Relaxed structures from a DFT study of O on C's site next to O on C's site in SiC (P63mc)

They can include metastable forms and reference structures, such as a clean host or a free molecule. Learned potentials proposed many of the starting structures, and made any amorphous part.

A periodic cell (C198O2Si200, charge -1, net moment 1 μB), relaxed in r2SCAN:
400
Lattice="15.3894 0 0 -7.6947 13.3276 0 0 0 20.1543" pbc="T T T"
Si 0 0.001 0
Si 6.154 0.002 -0.001
Si 9.234 0 0.004
Si 12.311 0 0.003
Si -1.539 2.666 0
Si 1.539 2.666 -0.001
Si 4.616 2.666 -0.001
Si 7.694 2.667 0.002
Si 10.773 2.666 0.001
Si -3.077 5.331 -0.002
Si -0.001 5.33 0
Si 3.077 5.331 0
Si 6.155 5.332 0
Si 9.233 5.332 -0.002
Si -1.539 7.995 -0.002
Si 1.538 7.995 0.003
Si 4.617 7.996 0.003
Si 7.694 7.997 -0.001
Si 0 10.66 0
Si 3.077 10.662 0.006
Si 6.155 10.662 0.002
C 0.002 0.002 1.89
C 3.081 0.002 1.886
C 6.156 0.003 1.884
C 9.237 0.001 1.892
C 12.314 0.003 1.891
C -1.538 2.667 1.89
C 1.541 2.668 1.888
C 4.618 2.668 1.888
C 7.696 2.669 1.888
C 10.775 2.668 1.888
C -3.076 5.333 1.887
C 0.001 5.332 1.89
C 3.079 5.333 1.889
C 6.157 5.334 1.889
C 9.234 5.335 1.886
C -4.616 7.999 1.884
C -1.537 7.997 1.886
C 1.54 7.997 1.892
C 4.618 7.998 1.892
C 7.696 8 1.888
C -6.154 10.663 1.886
C -3.076 10.664 1.885
C 0.002 10.66 1.886
C 3.08 10.665 1.894
C 6.157 10.664 1.89
Si 0.002 1.78 2.519
Si 3.081 1.779 2.519
Si 6.159 1.779 2.52
Si 9.235 1.78 2.521
Si 12.312 1.779 2.524
Si -1.538 4.444 2.521
Si 1.54 4.445 2.521
Si 4.619 4.445 2.521
Si 7.696 4.445 2.521
Si 10.773 4.447 2.518
Si -3.077 7.111 2.516
Si 0.001 7.11 2.522
Si 3.079 7.11 2.523
Si 6.158 7.11 2.522
Si 9.235 7.111 2.518
Si -4.614 9.776 2.516
Si -1.537 9.775 2.517
Si 1.541 9.776 2.523
Si 4.618 9.776 2.524
Si 7.696 9.777 2.52
Si -6.151 12.44 2.514
Si -3.074 12.441 2.517
Si -0.001 12.438 2.515
Si 3.084 12.443 2.529
Si 6.156 12.442 2.524
C 0.003 1.781 4.415
C 3.082 1.781 4.414
C 6.16 1.78 4.413
C 9.236 1.781 4.408
C 12.314 1.784 4.419
C -1.537 4.446 4.418
C 1.542 4.446 4.416
C 4.62 4.446 4.415
C 7.697 4.447 4.414
C 10.773 4.451 4.406
C -3.075 7.116 4.407
C 0.003 7.111 4.416
C 3.081 7.111 4.417
C 6.158 7.112 4.416
C 9.235 7.115 4.412
C -4.612 9.778 4.41
C -1.536 9.775 4.41
C 1.545 9.778 4.417
C 4.62 9.778 4.418
C 7.697 9.78 4.416
C -6.144 12.441 4.406
C -3.07 12.442 4.41
C -0.001 12.436 4.397
C 3.091 12.447 4.427
C 6.159 12.445 4.418
Si 3.091 0.002 5.033
Si 6.167 0.001 5.038
Si 9.231 0.002 5.03
Si -1.54 2.668 5.04
Si 1.543 2.67 5.04
Si 4.624 2.668 5.04
Si 7.701 2.667 5.042
Si 10.771 2.669 5.044
Si -3.08 5.341 5.031
Si 0.002 5.334 5.043
Si 3.082 5.335 5.041
Si 6.16 5.334 5.041
Si 9.236 5.337 5.037
Si -4.614 8.002 5.035
Si -1.537 8.002 5.037
Si 1.542 8.002 5.042
Si 4.62 8.001 5.043
Si 7.697 8.002 5.04
Si -6.149 10.665 5.033
Si -3.071 10.666 5.035
Si 0.003 10.667 5.037
Si 3.083 10.67 5.049
Si 6.156 10.669 5.042
Si -7.681 13.326 5.019
Si 12.319 0.018 5.07
C 3.1 0.002 6.921
C 6.169 0.003 6.924
C -1.539 2.667 6.942
C 1.544 2.67 6.93
C 4.625 2.67 6.928
C 7.702 2.669 6.925
C 10.771 2.685 6.913
C 0.002 5.332 6.93
C 3.082 5.335 6.928
C 6.159 5.336 6.928
C 9.234 5.345 6.922
C -3.077 5.351 6.908
C -4.614 8.008 6.922
C -1.535 8.003 6.924
C 1.543 8.001 6.93
C 4.619 8.003 6.931
C 7.695 8.007 6.928
C -6.146 10.668 6.922
C -3.069 10.667 6.924
C 0.003 10.663 6.92
C 3.086 10.677 6.934
C 6.155 10.673 6.933
C -7.659 13.323 6.906
C 1.518 13.317 6.881
C 12.341 0.031 6.982
Si 1.576 0.893 7.548
Si 13.915 0.891 7.492
Si 7.703 11.548 7.541
Si 4.642 0.891 7.558
Si 7.718 0.885 7.569
Si 10.712 0.893 7.604
Si 0 3.557 7.575
Si 3.086 3.558 7.56
Si 6.169 3.555 7.562
Si 9.24 3.565 7.562
Si 12.293 3.583 7.554
Si -1.539 6.228 7.556
Si 1.541 6.222 7.561
Si 4.622 6.224 7.561
Si 7.698 6.227 7.559
Si 10.772 6.231 7.553
Si -3.072 8.892 7.556
Si 0.003 8.893 7.56
Si 3.081 8.896 7.564
Si 6.156 8.895 7.562
Si 9.237 8.892 7.554
Si -4.604 11.555 7.554
Si -1.527 11.556 7.558
Si 1.537 11.565 7.565
Si 4.617 11.578 7.583
O 14.344 0.98 9.218
C 1.62 0.89 9.446
C 9.245 3.57 9.443
C 12.289 3.674 9.415
C -1.532 6.243 9.449
C 10.763 6.255 9.447
C 9.229 8.904 9.45
C 1.53 11.547 9.446
C 7.697 11.575 9.438
C 4.666 0.891 9.453
C 7.769 0.88 9.456
C -0.046 3.518 9.465
C 3.081 3.556 9.454
C 6.171 3.553 9.456
C 1.533 6.207 9.455
C 4.622 6.222 9.456
C 7.697 6.231 9.454
C -3.074 8.895 9.452
C 0.004 8.892 9.455
C 3.077 8.877 9.459
C 6.155 8.904 9.458
C -4.603 11.555 9.451
C -1.53 11.555 9.453
C 4.623 11.571 9.466
O 12.223 1.393 9.884
Si 10.807 2.585 10.047
Si 13.698 2.61 10.045
Si -7.569 13.32 10.042
Si 3.139 0.003 10.076
Si 6.221 0.005 10.076
Si 9.442 0.033 10.116
Si 1.533 2.672 10.072
Si 4.634 2.667 10.074
Si 7.734 2.652 10.069
Si -0.018 5.311 10.071
Si 3.08 5.332 10.075
Si 6.165 5.329 10.075
Si 9.245 5.329 10.07
Si -3.084 5.382 10.064
Si -4.619 8.015 10.074
Si -1.531 8.008 10.075
Si 1.533 7.991 10.077
Si 4.618 8.001 10.079
Si 7.693 8.006 10.076
Si -6.146 10.672 10.072
Si -3.063 10.669 10.075
Si 0.011 10.677 10.076
Si 3.052 10.661 10.079
Si 6.151 10.69 10.085
Si 4.083 13.169 10.3
C 15.367 0.011 11.915
C 13.826 2.622 11.934
C 3.083 0 11.963
C 1.537 2.662 11.961
C 4.62 2.665 11.965
C 7.7 2.663 11.966
C 10.775 2.653 11.973
C -0.009 5.319 11.962
C 3.077 5.328 11.966
C 6.158 5.331 11.966
C 9.236 5.33 11.963
C 12.307 5.335 11.957
C -4.619 8.002 11.965
C -1.542 7.996 11.966
C 1.531 7.986 11.968
C 4.615 7.995 11.969
C 7.695 7.997 11.966
C -6.159 10.666 11.961
C -3.078 10.663 11.966
C -0.006 10.66 11.973
C 3.063 10.651 11.98
C 6.155 10.66 11.97
C -1.538 13.326 11.969
C 1.507 13.312 12.04
C 4.585 13.271 12.097
Si 12.289 1.749 12.615
Si -0.012 1.78 12.576
Si 3.08 1.779 12.591
Si 6.165 1.775 12.593
Si 9.234 1.762 12.598
Si -1.553 4.422 12.569
Si 1.535 4.44 12.59
Si 4.619 4.441 12.593
Si 7.699 4.436 12.591
Si 10.774 4.426 12.584
Si -3.08 7.106 12.593
Si -0.008 7.098 12.592
Si 3.074 7.105 12.595
Si 6.155 7.106 12.595
Si 9.234 7.104 12.592
Si -4.616 9.776 12.594
Si -1.539 9.772 12.596
Si 1.527 9.765 12.601
Si 4.607 9.773 12.6
Si 7.692 9.772 12.595
Si -6.158 12.444 12.578
Si -3.072 12.44 12.595
Si -0.008 12.438 12.615
Si 6.141 12.43 12.603
Si 3.031 12.416 12.668
C -0.007 1.772 14.479
C 3.076 1.777 14.488
C 6.154 1.774 14.494
C 9.23 1.774 14.507
C 12.304 1.769 14.511
C -1.546 4.429 14.476
C 1.536 4.439 14.488
C 4.615 4.441 14.491
C 7.693 4.441 14.492
C 10.768 4.439 14.49
C -3.082 7.105 14.491
C -0.006 7.1 14.491
C 3.075 7.105 14.493
C 6.154 7.107 14.492
C 9.232 7.106 14.49
C -4.621 9.774 14.49
C -1.545 9.768 14.495
C 1.53 9.765 14.501
C 4.613 9.772 14.499
C 7.693 9.771 14.491
C -6.164 12.443 14.478
C -3.083 12.438 14.493
C -0.017 12.428 14.516
C 6.163 12.432 14.502
C 3.057 12.419 14.55
Si 3.074 0 15.108
Si 15.385 -0.001 15.115
Si 1.534 2.662 15.107
Si 4.617 2.664 15.112
Si 7.695 2.663 15.117
Si 10.766 2.662 15.12
Si 13.842 2.657 15.113
Si -0.008 5.322 15.105
Si 3.075 5.328 15.112
Si 6.156 5.328 15.112
Si 9.233 5.327 15.111
Si 12.306 5.324 15.105
Si -1.544 7.992 15.113
Si 1.533 7.99 15.116
Si 4.614 7.994 15.115
Si 7.694 7.994 15.112
Si 10.77 7.995 15.111
Si 3.068 10.649 15.136
Si -3.08 10.661 15.113
Si -0.008 10.657 15.124
Si 6.155 10.659 15.119
Si 9.23 10.663 15.108
Si -1.545 13.325 15.121
Si 1.523 13.323 15.133
Si 4.609 13.317 15.123
C -0.001 0 17.005
C 3.074 -0.001 17
C 6.15 0.001 17.012
C 9.226 -0.001 17.022
C 1.536 2.663 17
C 4.614 2.665 17.003
C 7.691 2.665 17.009
C 10.77 2.664 17.012
C 13.85 2.663 17.005
C -0.004 5.326 16.999
C 3.075 5.329 17.003
C 6.154 5.33 17.004
C 9.232 5.33 17.004
C 12.311 5.328 17
C -1.541 7.993 17.004
C 1.536 7.991 17.007
C 4.614 7.993 17.007
C 7.693 7.996 17.003
C 10.771 7.996 17.002
C -6.158 10.664 17
C -3.08 10.661 17.004
C -0.003 10.657 17.014
C 3.074 10.651 17.022
C 6.154 10.659 17.009
C 4.616 13.323 17.015
Si 1.537 0.888 17.633
Si 4.613 0.889 17.634
Si 7.69 0.889 17.643
Si 10.769 0.887 17.64
Si 13.848 0.886 17.637
Si -0.003 3.551 17.633
Si 3.075 3.552 17.632
Si 6.154 3.553 17.635
Si 9.231 3.553 17.637
Si 12.31 3.552 17.634
Si -1.541 6.216 17.631
Si 1.535 6.215 17.633
Si 4.615 6.217 17.635
Si 7.693 6.218 17.633
Si 10.772 6.217 17.631
Si -3.079 8.884 17.632
Si -0.002 8.881 17.637
Si 3.075 8.878 17.643
Si 6.154 8.882 17.636
Si 9.232 8.885 17.631
Si -1.541 11.55 17.637
Si 1.536 11.548 17.643
Si 4.614 11.547 17.642
Si -4.619 11.551 17.632
Si 7.692 11.55 17.634
C 1.539 0.889 19.53
C 4.615 0.89 19.529
C 7.693 0.89 19.537
C 10.773 0.888 19.535
C 13.851 0.889 19.533
C 0 3.554 19.53
C 3.077 3.554 19.529
C 6.154 3.555 19.531
C 9.233 3.555 19.533
C 12.312 3.554 19.531
C -1.539 6.218 19.528
C 1.538 6.218 19.531
C 4.616 6.219 19.531
C 7.694 6.22 19.53
C 10.773 6.219 19.528
C -3.078 8.885 19.529
C 0 8.882 19.532
C 3.077 8.882 19.538
C 6.155 8.885 19.532
C 9.233 8.886 19.527
C 1.539 11.549 19.537
C 4.616 11.55 19.537
C -4.617 11.551 19.528
C -1.539 11.551 19.532
C 7.694 11.551 19.531
Si 3.078 0.001 20.152
Si -4.617 7.997 20.15
Si -6.156 10.663 20.151
Si -3.078 10.663 20.152
